Relaxed surfaces of Nb2VS9 (P21/m)

Miller indices refer to the conventional cell with roughly a = 9.5 Å, b = 3.4 Å, c = 14.7 Å, beta = 108.1°. A slab's termination, or an adsorbate's site, needn't be the most stable one. Unless it was free, the lattice is the bulk crystal's, which may come from another functional.

A (001) slab (16 Nb, 72 S and 8 V atoms), relaxed in r2SCAN+rVV10 with the first 32 atoms held:
96
Lattice="11.5616 0 0 -3.8798 10.8944 0 0 0 27.0553" pbc="T T F"
S 9.743 2.305 11.649
S 0.098 5.029 11.645
S 2.037 7.763 11.656
S 3.929 10.459 11.652
S 7.002 4.23 12.145
S 8.93 6.96 12.145
S -0.718 9.683 12.147
S 5.083 1.509 12.15
S 1.861 1.745 12.399
S 3.784 4.464 12.401
S 5.709 7.185 12.4
S 7.622 9.914 12.398
Nb 7.515 1.834 12.704
Nb 9.434 4.559 12.707
Nb -0.204 7.283 12.704
Nb 1.71 10.008 12.723
Nb 3.62 2.537 14.003
Nb 5.543 5.26 14.003
Nb 7.468 7.99 14
Nb -2.178 10.714 14
S 7.217 0.009 14.345
S 1.132 2.257 14.294
S 9.128 2.735 14.344
S 3.056 4.977 14.298
S -0.509 5.459 14.341
S 4.98 7.7 14.296
S 1.412 8.175 14.346
S 6.896 10.427 14.293
S 4.066 0.188 14.73
S 5.986 2.911 14.727
S 7.907 5.636 14.725
S -1.732 8.36 14.724
S 8.06 3.503 7.415
S 0.342 8.952 7.417
S 6.121 0.751 7.472
S 3.641 2.529 7.525
S -1.598 6.2 7.47
S 7.482 7.975 7.526
S 9.272 0.587 7.644
S -0.302 3.276 7.616
S 5.517 5.271 7.57
S 1.557 6.039 7.643
S 3.539 8.724 7.615
S -2.204 10.717 7.567
V 3.972 0.217 8.289
V 5.944 2.97 8.28
V 7.815 5.663 8.288
V -1.776 8.418 8.279
V 9.558 2.495 9.167
V -0.144 5.135 9.175
V 1.842 7.948 9.169
V 3.691 10.576 9.178
S 0.393 2.783 9.441
S 2.269 5.538 9.45
S 4.237 8.229 9.44
S 9.985 0.086 9.45
S 3.957 2.31 9.539
S 7.802 7.756 9.54
S 5.873 5.016 9.58
S -1.851 10.465 9.578
S 7.348 1.95 9.972
S 9.231 4.704 10.004
S -0.367 7.404 9.971
S 1.507 10.154 10.009
S 3.512 2.617 16.571
S 5.433 5.341 16.569
S 7.354 8.066 16.568
S -2.288 10.789 16.569
S 9.986 0.09 16.811
S 0.344 2.813 16.811
S 2.265 5.536 16.811
S 4.187 8.259 16.809
S 6.422 0.566 17.101
S 8.342 3.29 17.098
S -1.298 6.014 17.097
S 0.622 8.736 17.1
Nb 3.934 0.281 17.347
Nb 5.854 3.005 17.346
Nb 7.775 5.729 17.344
Nb -1.865 8.453 17.345
Nb 0.014 1.007 18.475
Nb 1.934 3.73 18.475
Nb 3.855 6.454 18.474
Nb 5.776 9.178 18.473
S 5.665 1.1 18.967
S 7.586 3.824 18.964
S -2.055 6.547 18.963
S -0.136 9.271 18.966
S 2.435 1.338 19.166
S 4.356 4.062 19.165
S 6.277 6.786 19.163
S -3.365 9.509 19.164
S 9.654 0.325 19.812
S 0.013 3.049 19.812
S 1.933 5.773 19.811
S 3.853 8.496 19.81
